Relaxed crystal structures

Rb2MnICl3 (I4mm), relaxed in r2SCAN+U:
{"group": "I4mm", "cell": {"a": 5.128, "c": 17.369}, "sites": [["Rb", "2a", 0, 0, 0], ["Rb", "2a", 0, 0, 0.2674], ["Mn", "2a", 0, 0, 0.6214], ["I", "2a", 0, 0, 0.7948], ["Cl", "2a", 0, 0, 0.4796], ["Cl", "4b", 0, 0.5, 0.1284]]}

MnReBr2Cl4 (C2), relaxed in r2SCAN+U:
{"group": "C2", "cell": {"a": 6.336, "b": 11.274, "c": 6.446, "beta": 107.74}, "sites": [["Re", "2a", 0, 0, 0], ["Mn", "2a", 0, 0.3378, 0], ["Br", "4c", 0.226, 0.1589, 0.2423], ["Cl", "4c", 0.7621, 0.9931, 0.2212], ["Cl", "4c", 0.2305, 0.8539, 0.224]]}

MnReCl6 (C2), relaxed in r2SCAN+U:
{"group": "C2", "cell": {"a": 6.311, "b": 10.895, "c": 6.377, "beta": 108.88}, "sites": [["Re", "2a", 0, 0, 0], ["Mn", "2a", 0, 0.3341, 0], ["Cl", "4c", 0.2176, 0.1566, 0.2285], ["Cl", "4c", 0.7664, 0.9946, 0.2254], ["Cl", "4c", 0.2351, 0.8497, 0.2283]]}

MnReI2Cl4 (C2), relaxed in r2SCAN+U:
{"group": "C2", "cell": {"a": 6.359, "b": 11.936, "c": 6.545, "beta": 102.09}, "sites": [["Re", "2a", 0, 0, 0], ["Mn", "2a", 0, 0.3416, 0], ["I", "4c", 0.2147, 0.1605, 0.2536], ["Cl", "4c", 0.7399, 0.9893, 0.2117], ["Cl", "4c", 0.2091, 0.8603, 0.2148]]}

MnReI2Cl4 (C2), relaxed in r2SCAN+U:
{"group": "C2", "cell": {"a": 6.697, "b": 11.247, "c": 6.733, "beta": 102.13}, "sites": [["Re", "2a", 0, 0, 0], ["Mn", "2a", 0, 0.3303, 0], ["Cl", "4c", 0.1716, 0.156, 0.2124], ["Cl", "4c", 0.7369, 0.9939, 0.1879], ["I", "4c", 0.2089, 0.8379, 0.2593]]}

MnTcI2Cl4 (C2), relaxed in r2SCAN+U:
{"group": "C2", "cell": {"a": 6.333, "b": 11.963, "c": 6.505, "beta": 101.87}, "sites": [["Tc", "2a", 0, 0, 0], ["Mn", "2a", 0, 0.3428, 0], ["I", "4c", 0.2154, 0.16, 0.2526], ["Cl", "4c", 0.7411, 0.989, 0.216], ["Cl", "4c", 0.2132, 0.8598, 0.216]]}

MnReCl6 (R-3), relaxed in r2SCAN+U:
{"group": "R-3", "cell": {"a": 6.129, "c": 16.763}, "sites": [["Re", "3a", 0, 0, 0], ["Mn", "3b", 0, 0, 0.5], ["Cl", "18f", 0.3166, 0.3161, 0.0807]]}

LiMnWCl6 (P312), relaxed in r2SCAN+U:
{"group": "P312", "cell": {"a": 6.357, "c": 6.085}, "sites": [["W", "1a", 0, 0, 0], ["Mn", "1c", "1/3", "2/3", 0], ["Li", "1e", "2/3", "1/3", 0], ["Cl", "6l", 0.3228, 0.3248, 0.2271]]}

LiMnWCl6 (R3), relaxed in r2SCAN+U:
{"group": "R3", "cell": {"a": 6.359, "c": 18.163}, "sites": [["W", "3a", 0, 0, 0], ["Mn", "3a", 0, 0, 0.333], ["Li", "3a", 0, 0, 0.667], ["Cl", "9b", 0.3222, 0.3251, 0.0761], ["Cl", "9b", 0.6756, 0.6772, 0.9239]]}

CuMnWCl6 (P3), relaxed in r2SCAN+U:
{"group": "P3", "cell": {"a": 6.377, "c": 6.076}, "sites": [["W", "1a", 0, 0, 0], ["Mn", "1b", "1/3", "2/3", -0.0254], ["Cu", "1c", "2/3", "1/3", 0.2113], ["Cl", "3d", 0.3132, 0.3285, 0.2386], ["Cl", "3d", 0.6792, 0.6835, 0.7742]]}

CuCl (F-43m), relaxed in r2SCAN+U:
{"group": "F-43m", "cell": {"a": 5.357}, "sites": [["Cu", "4a", 0, 0, 0], ["Cl", "4c", 0.25, 0.25, 0.25]]}
